Relaxed structures from a DFT study of a free-standing (101) film of 8 cation layers cut from polar orthorhombic (Pca21) HfO2; polar axis c, at -3% biaxial strain, with 1 × (OH⁻ added on the positive face and H⁺ added on the negative face) per 34 Å² cell

They can include metastable forms, forms that only their symmetry keeps from distorting, and reference structures, such as a clean host or a free molecule. Many lattices were held, and may come from another functional. Learned potentials proposed many of the starting structures, and made any amorphous part.

A film (2 H, 16 Hf and 33 O atoms), relaxed in r2SCAN+rVV10:
51
Lattice="4.8643 0 0 0 7.0404 0 0 0 29.1" pbc="T T F"
H 3.953 1.423 6.985
O 1.765 5.694 7.156
O 4.246 0.916 7.748
O 1.98 2.177 7.845
Hf 1.296 0.287 8.231
Hf 1.242 4.078 8.18
O 4.181 3.767 8.431
O 0.611 5.793 9.436
Hf 3.582 2.093 9.645
O 2.765 0.088 9.747
O 2.172 3.727 9.932
O 0.53 1.337 10.05
Hf 3.697 5.268 10.196
O 4.458 3.647 11.067
Hf 1.385 0.165 11.583
O 2.777 1.788 11.642
O 2.262 5.288 11.807
Hf 1.377 3.386 11.941
O 4.463 6.322 11.871
O 0.503 1.731 12.774
Hf 3.591 5.346 13.525
O 2.224 7.02 13.563
Hf 3.621 1.549 13.73
O 2.719 3.403 13.65
O 0.483 4.382 13.669
O 4.506 6.939 14.608
Hf 1.384 3.499 15.365
O 2.733 5.185 15.442
O 2.273 1.575 15.508
O 4.521 2.494 15.496
Hf 1.354 6.778 15.618
O 0.445 5.092 16.431
Hf 3.597 1.686 17.191
O 2.266 3.354 17.282
O 0.448 0.648 17.372
O 2.712 6.791 17.392
Hf 3.611 4.929 17.471
O 4.563 3.249 18.274
Hf 1.384 6.859 19.07
O 2.697 1.552 19.168
O 2.285 4.94 19.242
O 4.512 5.863 19.235
Hf 1.287 3.16 19.483
O 0.402 1.372 20.146
Hf 3.611 5.039 20.913
Hf 3.535 1.3 21.028
O 0.419 4.063 21.026
O 2.265 6.765 21.017
O 2.81 3.125 21.289
H 0.553 6.622 22.108
O 4.445 6.652 22.115
